Relaxed surfaces of SnS (Cmcm)

Miller indices refer to the conventional cell with roughly a = 4.1 Å, b = 11.5 Å, c = 4.2 Å. A slab's termination, or an adsorbate's site, needn't be the most stable one. Unless it was free, the lattice is the bulk crystal's, which may come from another functional.

A (010) slab (4 S and 4 Sn atoms), relaxed in RPBE with the first 4 atoms held:
8
Lattice="4.0143 0 0 0 4.0069 0 0 0 22.8" pbc="T T F"
S 3.011 0 9.745
Sn 1.004 2.003 10.042
Sn 3.011 2.003 12.758
S 1.004 0 13.055
Sn 3.011 0 7.089
S 1.004 2.003 7.408
S 3.011 2.003 15.392
Sn 1.004 0 15.711

A (010) slab (4 S and 4 Sn atoms), relaxed in RPBE with the first 4 atoms held:
8
Lattice="4.0143 0 0 0 4.0069 0 0 0 22.8" pbc="T T F"
Sn 3.011 0 5.839
S 1.004 2.003 6.158
S 3.011 0 8.495
Sn 1.004 2.003 8.792
Sn 3.011 2.003 14.276
S 1.004 0 14.762
S 3.011 2.003 16.889
Sn 1.004 0 17.375

A (010) slab with N added as an adsorbate (1 N, 8 S and 8 Sn atoms), relaxed in RPBE with the first 8 atoms held:
17
Lattice="4.0143 4.0069 0 -4.0143 4.0069 0 0 0 22.8" pbc="T T F"
Sn -1.004 4.007 5.839
Sn 3.011 4.007 5.839
S 1.004 2.003 6.158
S 1.004 6.01 6.158
S -1.004 4.007 8.495
S 3.011 4.007 8.495
Sn 1.004 2.003 8.792
Sn 1.004 6.01 8.792
Sn -1.021 2.012 13.944
Sn -1.167 5.916 14.6
S 0.844 3.817 14.676
S -3.452 4.117 14.826
S -1.62 2.218 16.551
S -1.062 5.702 17.276
Sn 0.964 3.94 17.364
N -0.328 2.192 17.532
Sn -3.256 4.265 17.532

A (010) slab (8 S and 8 Sn atoms), relaxed in RPBE with the first 8 atoms held:
16
Lattice="4.0143 4.0069 0 -4.0143 4.0069 0 0 0 22.8" pbc="T T F"
Sn -1.004 4.007 5.839
Sn 3.011 4.007 5.839
S 1.004 2.003 6.158
S 1.004 6.01 6.158
S -1.004 4.007 8.495
S 3.011 4.007 8.495
Sn 1.004 2.003 8.792
Sn 1.004 6.01 8.792
Sn -1.325 1.618 14.284
Sn -1.326 5.625 14.288
S -3.336 3.619 14.442
S 0.679 3.619 14.442
S -1.328 1.615 16.967
S -1.328 5.621 16.97
Sn -3.333 3.618 17.119
Sn 0.68 3.621 17.12

A (010) slab with O added as an adsorbate (1 O, 8 S and 8 Sn atoms), relaxed in RPBE with the first 8 atoms held:
17
Lattice="4.0143 4.0069 0 -4.0143 4.0069 0 0 0 22.8" pbc="T T F"
Sn -1.004 4.007 5.839
Sn 3.011 4.007 5.839
S 1.004 2.003 6.158
S 1.004 6.01 6.158
S -1.004 4.007 8.495
S 3.011 4.007 8.495
Sn 1.004 2.003 8.792
Sn 1.004 6.01 8.792
Sn -1.649 1.797 14.022
Sn -1.526 5.626 14.635
S -3.386 3.647 14.823
S 0.293 3.289 14.948
S 2.154 5.104 16.561
S -1.291 5.713 17.282
Sn -3.638 3.791 17.546
O -1.821 2.41 17.565
Sn 0.219 3.545 17.668

A (010) slab with O added as an adsorbate (1 O, 8 S and 8 Sn atoms), relaxed in RPBE with the first 8 atoms held:
17
Lattice="4.0143 4.0069 0 -4.0143 4.0069 0 0 0 22.8" pbc="T T F"
Sn -1.004 4.007 5.839
Sn 3.011 4.007 5.839
S 1.004 2.003 6.158
S 1.004 6.01 6.158
S -1.004 4.007 8.495
S 3.011 4.007 8.495
Sn 1.004 2.003 8.792
Sn 1.004 6.01 8.792
S 1.174 4.018 13.988
Sn -0.639 2.117 14.198
Sn -0.642 5.916 14.198
S -2.74 4.014 14.763
S -0.87 1.997 16.95
S -0.871 6.035 16.951
Sn -3.492 4.016 17.145
Sn -0.371 4.017 18.691
O -2.446 4.015 18.814

A (010) slab with O added as an adsorbate (1 O, 8 S and 8 Sn atoms), relaxed in RPBE with the first 8 atoms held:
17
Lattice="4.0143 4.0069 0 -4.0143 4.0069 0 0 0 22.8" pbc="T T F"
Sn -1.004 4.007 5.839
Sn 3.011 4.007 5.839
S 1.004 2.003 6.158
S 1.004 6.01 6.158
S -1.004 4.007 8.495
S 3.011 4.007 8.495
Sn 1.004 2.003 8.792
Sn 1.004 6.01 8.792
Sn -0.787 6.201 14.099
S 0.944 3.985 14.376
Sn -1.019 1.979 14.491
S -3.099 3.975 15.023
S -1.316 5.758 16.73
Sn 0.875 3.854 17.024
S -1.104 1.927 17.144
Sn -2.933 3.893 17.984
O -0.522 6.496 17.969

A (010) slab (8 S and 8 Sn atoms), relaxed in RPBE with the first 8 atoms held:
16
Lattice="4.0143 4.0069 0 -4.0143 4.0069 0 0 0 22.8" pbc="T T F"
Sn -1.004 4.007 5.839
Sn 3.011 4.007 5.839
S 1.004 2.003 6.158
S 1.004 6.01 6.158
S -1.004 4.007 8.495
S 3.011 4.007 8.495
Sn 1.004 2.003 8.792
Sn 1.004 6.01 8.792
S 1.07 4.016 14.04
Sn -0.744 2.1 14.235
Sn -0.744 5.933 14.236
S -2.842 4.016 14.625
S -0.819 1.917 17.058
S -0.82 6.116 17.059
Sn -3.127 4.016 17.153
Sn -0.434 4.016 18.525

A (010) slab with CO added as an adsorbate (1 C, 1 O, 8 S and 8 Sn atoms), relaxed in RPBE with the first 8 atoms held:
18
Lattice="4.0143 4.0069 0 -4.0143 4.0069 0 0 0 22.8" pbc="T T F"
Sn -1.004 4.007 5.839
Sn 3.011 4.007 5.839
S 1.004 2.003 6.158
S 1.004 6.01 6.158
S -1.004 4.007 8.495
S 3.011 4.007 8.495
Sn 1.004 2.003 8.792
Sn 1.004 6.01 8.792
Sn -1.027 2.274 13.81
Sn -1.026 6.281 13.81
S -3.034 4.276 13.961
S 0.981 4.278 13.96
S -1.027 2.274 16.492
S -1.026 6.282 16.492
Sn -3.034 4.28 16.639
Sn 0.98 4.27 16.638
C 1.181 5.617 20.769
O 1.142 6.755 20.804

A (010) slab with C added as an adsorbate (1 C, 8 S and 8 Sn atoms), relaxed in RPBE with the first 8 atoms held:
17
Lattice="4.0143 4.0069 0 -4.0143 4.0069 0 0 0 22.8" pbc="T T F"
Sn -1.004 4.007 5.839
Sn 3.011 4.007 5.839
S 1.004 2.003 6.158
S 1.004 6.01 6.158
S -1.004 4.007 8.495
S 3.011 4.007 8.495
Sn 1.004 2.003 8.792
Sn 1.004 6.01 8.792
Sn -0.698 2.006 13.897
Sn -0.808 6.013 14.644
S 1.055 3.843 14.669
S -2.963 4.176 14.672
S -1.365 2.01 16.554
Sn 1.214 3.734 17.377
Sn -2.803 4.288 17.381
S -0.762 6.01 17.411
C -0.11 2.009 17.666

A (010) slab with C added as an adsorbate (1 C, 8 S and 8 Sn atoms), relaxed in RPBE with the first 8 atoms held:
17
Lattice="4.0143 4.0069 0 -4.0143 4.0069 0 0 0 22.8" pbc="T T F"
Sn -1.004 4.007 5.839
Sn 3.011 4.007 5.839
S 1.004 2.003 6.158
S 1.004 6.01 6.158
S -1.004 4.007 8.495
S 3.011 4.007 8.495
Sn 1.004 2.003 8.792
Sn 1.004 6.01 8.792
Sn -1.053 5.84 13.968
Sn -1.104 1.941 14.71
S 0.757 4.043 14.73
S -2.915 4.129 14.746
S -0.985 6.501 16.626
Sn 0.672 3.886 17.441
S -1.176 1.889 17.477
Sn -2.792 3.97 17.459
C -1.027 5.242 17.728

A (010) slab with C added as an adsorbate (1 C, 8 S and 8 Sn atoms), relaxed in RPBE with the first 8 atoms held:
17
Lattice="4.0143 4.0069 0 -4.0143 4.0069 0 0 0 22.8" pbc="T T F"
Sn -1.004 4.007 5.839
Sn 3.011 4.007 5.839
S 1.004 2.003 6.158
S 1.004 6.01 6.158
S -1.004 4.007 8.495
S 3.011 4.007 8.495
Sn 1.004 2.003 8.792
Sn 1.004 6.01 8.792
Sn -1.383 1.547 14.301
Sn -1.385 5.895 14.311
S -3.417 3.721 14.551
S 0.268 3.719 14.893
S 2.535 5.26 17.031
S -1.474 6.194 17.042
Sn -2.832 3.725 17.148
Sn 0.171 3.717 17.544
C 3.148 3.727 17.722

A (010) slab with H added as an adsorbate (1 H, 8 S and 8 Sn atoms), relaxed in RPBE with the first 8 atoms held:
17
Lattice="4.0143 4.0069 0 -4.0143 4.0069 0 0 0 22.8" pbc="T T F"
Sn -1.004 4.007 5.839
Sn 3.011 4.007 5.839
S 1.004 2.003 6.158
S 1.004 6.01 6.158
S -1.004 4.007 8.495
S 3.011 4.007 8.495
Sn 1.004 2.003 8.792
Sn 1.004 6.01 8.792
S 1.01 4.014 14.225
Sn -0.995 2.013 14.388
Sn -0.997 6.018 14.388
S -3.004 4.015 14.537
S -0.997 2.011 17.105
S -0.998 6.018 17.105
Sn -3.002 4.017 17.191
Sn 1.018 4.024 17.415
H 1.018 4.023 19.214

A (010) slab with H added as an adsorbate (1 H, 8 S and 8 Sn atoms, net moment 0.8 μB), relaxed in RPBE with the first 8 atoms held:
17
Lattice="4.0143 4.0069 0 -4.0143 4.0069 0 0 0 22.8" pbc="T T F"
Sn -1.004 4.007 5.839
Sn 3.011 4.007 5.839
S 1.004 2.003 6.158
S 1.004 6.01 6.158
S -1.004 4.007 8.495
S 3.011 4.007 8.495
Sn 1.004 2.003 8.792
Sn 1.004 6.01 8.792
Sn -0.488 6.004 11.885
Sn -0.631 1.997 12.377
S -2.74 3.942 12.731
S 1.272 4.056 12.731
S -0.691 1.994 15.114
Sn -2.73 3.971 15.326
Sn 1.285 4.028 15.327
S -0.743 6.003 15.367
H -0.713 6.003 16.732

A (010) slab (4 S and 4 Sn atoms), relaxed in RPBE with the first 4 atoms held:
8
Lattice="4.063 0 0 0 4.0622 0 0 0 22.973" pbc="T T F"
S 3.047 0 9.751
Sn 1.016 2.031 10.05
Sn 3.047 2.031 12.923
S 1.016 0 13.222
Sn 3.047 0 7.122
S 1.016 2.031 7.425
S 3.047 2.031 15.548
Sn 1.016 0 15.851

A (010) slab (4 S and 4 Sn atoms), relaxed in RPBE with the first 4 atoms held:
8
Lattice="4.063 0 0 0 4.0622 0 0 0 22.973" pbc="T T F"
Sn 3.047 0 5.872
S 1.016 2.031 6.175
S 3.047 0 8.501
Sn 1.016 2.031 8.8
Sn 3.047 2.031 14.146
S 1.016 0 14.529
S 3.047 2.031 16.752
Sn 1.016 0 17.134

A (010) slab with H added as an adsorbate (1 H, 8 S and 8 Sn atoms, net moment 0.1 μB), relaxed in RPBE with the first 8 atoms held:
17
Lattice="4.063 4.0622 0 -4.063 4.0622 0 0 0 22.973" pbc="T T F"
Sn -1.016 4.062 5.872
Sn 3.047 4.062 5.872
S 1.016 2.031 6.175
S 1.016 6.093 6.175
S -1.016 4.062 8.501
S 3.047 4.062 8.501
Sn 1.016 2.031 8.8
Sn 1.016 6.093 8.8
Sn -1.01 2.038 14.215
S 1.025 4.073 14.176
Sn -1.009 6.101 14.215
S -3.04 4.07 14.368
S -1.01 2.038 16.922
S -1.01 6.1 16.922
Sn -3.041 4.07 17.013
Sn 1.034 4.083 17.17
H 1.029 4.077 18.973

A (010) slab with H added as an adsorbate (1 H, 8 S and 8 Sn atoms, net moment 0.8 μB), relaxed in RPBE with the first 8 atoms held:
17
Lattice="4.063 4.0622 0 -4.063 4.0622 0 0 0 22.973" pbc="T T F"
Sn -1.016 4.062 5.872
Sn 3.047 4.062 5.872
S 1.016 2.031 6.175
S 1.016 6.093 6.175
S -1.016 4.062 8.501
S 3.047 4.062 8.501
Sn 1.016 2.031 8.8
Sn 1.016 6.093 8.8
Sn -1.565 6.09 11.924
Sn -1.381 2.028 12.472
S 0.755 3.993 12.752
S -3.308 4.123 12.751
S -1.329 2.027 15.184
Sn 0.75 4.032 15.343
Sn -3.314 4.085 15.343
S -1.27 6.089 15.399
H -1.3 6.089 16.766

A (010) slab (8 S and 8 Sn atoms), relaxed in RPBE with the first 8 atoms held:
16
Lattice="4.063 4.0622 0 -4.063 4.0622 0 0 0 22.973" pbc="T T F"
Sn -1.016 4.062 5.872
Sn 3.047 4.062 5.872
S 1.016 2.031 6.175
S 1.016 6.093 6.175
S -1.016 4.062 8.501
S 3.047 4.062 8.501
Sn 1.016 2.031 8.8
Sn 1.016 6.093 8.8
Sn -1.039 1.584 14.183
Sn -1.039 5.646 14.183
S -3.071 3.617 14.3
S 0.992 3.617 14.3
S -1.042 1.583 16.848
S -1.042 5.646 16.848
Sn -3.073 3.613 16.966
Sn 0.99 3.614 16.965
